Relaxed surfaces of NiRuW2 (I4/mmm)

Miller indices refer to the conventional cell with roughly a = 3.9 Å, c = 7.4 Å. A slab's termination, or an adsorbate's site, needn't be the most stable one. Unless it was free, the lattice is the bulk crystal's, which may come from another functional.

A (112) slab (7 Ni, 7 Ru and 14 W atoms), relaxed in r2SCAN:
28
Lattice="4.6712 0 0 0 5.4034 0 0 0 27.9637" pbc="T T F"
Ni 0.047 0 7.449
Ru 0.033 2.702 7.425
W 2.384 1.343 7.462
W 2.384 4.061 7.462
W 0.77 1.357 9.531
W 0.77 4.047 9.531
Ru 3.094 0 9.583
Ni 3.092 2.702 9.599
Ni 1.546 0 11.78
W 3.887 1.352 11.789
Ru 1.543 2.702 11.777
W 3.887 4.051 11.789
Ru 4.655 0 13.982
W 2.319 1.35 13.982
Ni 4.655 2.702 13.982
W 2.319 4.053 13.982
Ni 3.092 0 16.184
W 0.751 1.352 16.175
Ru 3.095 2.702 16.186
W 0.751 4.051 16.175
Ru 1.544 0 18.381
W 3.868 1.357 18.433
Ni 1.546 2.702 18.365
W 3.868 4.047 18.433
Ni 4.591 0 20.515
W 2.254 1.343 20.502
Ru 4.605 2.702 20.539
W 2.254 4.061 20.502

A (001) slab (4 Ni, 4 Ru and 8 W atoms), relaxed in r2SCAN with the first 8 atoms held:
16
Lattice="3.8207 0 0 0 3.8207 0 0 0 28.0772" pbc="T T F"
W 1.91 0 11.181
W 0 1.91 11.181
Ni 0 0 13.086
Ru 1.91 1.91 13.086
W 1.91 0 14.991
W 0 1.91 14.991
Ru 0 0 16.897
Ni 1.91 1.91 16.897
W 1.91 0 7.406
W 0 1.91 7.406
Ru 0 0 9.221
Ni 1.91 1.91 9.276
W 1.91 0 18.809
W 0 1.91 18.809
Ni 0 0 20.541
Ru 1.91 1.91 20.576

A (111) slab (18 Ni, 18 Ru and 36 W atoms), relaxed in r2SCAN:
72
Lattice="5.4034 0 0 0 16.1719 0 0 0 26.1989" pbc="T T F"
W 1.343 2.177 7.491
W 4.06 2.177 7.491
Ni 0 0.046 8.109
Ru 2.702 0.021 8.077
Ru 0 8.044 8.155
Ni 2.702 8.053 8.205
W 1.348 14.002 8.729
W 4.055 14.002 8.729
W 1.349 5.911 8.752
W 4.054 5.911 8.752
Ru 0 3.647 9.171
Ni 2.702 3.625 9.237
Ni 0 11.743 9.317
Ru 2.702 11.726 9.295
W 1.355 1.372 9.891
W 4.048 1.372 9.891
W 1.354 9.49 9.868
W 4.049 9.49 9.868
Ni 0 7.172 10.587
Ru 2.702 7.207 10.579
Ru 0 15.264 10.583
Ni 2.702 15.253 10.59
W 1.359 12.992 11.148
W 4.045 12.992 11.148
W 1.354 4.908 11.172
W 4.049 4.908 11.172
Ni 0 2.694 11.84
Ru 2.702 2.666 11.844
Ru 0 10.743 11.807
Ni 2.702 10.751 11.836
W 1.35 0.433 12.492
W 4.054 0.433 12.492
W 1.35 8.532 12.465
W 4.053 8.532 12.465
Ru 0 6.281 13.099
Ni 2.702 6.281 13.099
Ni 0 14.366 13.099
Ru 2.702 14.366 13.099
W 1.35 4.03 13.734
W 4.053 4.03 13.734
W 1.35 12.129 13.706
W 4.054 12.129 13.706
Ru 0 1.819 14.392
Ni 2.702 1.81 14.363
Ni 0 9.867 14.359
Ru 2.702 9.895 14.355
W 1.354 7.653 15.027
W 4.049 7.653 15.027
W 1.359 15.741 15.051
W 4.045 15.741 15.051
Ni 0 5.389 15.612
Ru 2.702 5.354 15.62
Ru 0 13.469 15.616
Ni 2.702 13.48 15.609
W 1.354 3.071 16.331
W 4.049 3.071 16.331
W 1.355 11.189 16.307
W 4.048 11.189 16.307
Ni 0 0.818 16.882
Ru 2.702 0.835 16.904
Ru 0 8.914 17.027
Ni 2.702 8.936 16.961
W 1.349 6.65 17.447
W 4.054 6.65 17.447
W 1.348 14.731 17.47
W 4.055 14.731 17.47
Ru 0 4.517 18.044
Ni 2.702 4.508 17.994
Ni 0 12.515 18.09
Ru 2.702 12.541 18.122
W 1.343 10.384 18.708
W 4.06 10.384 18.708
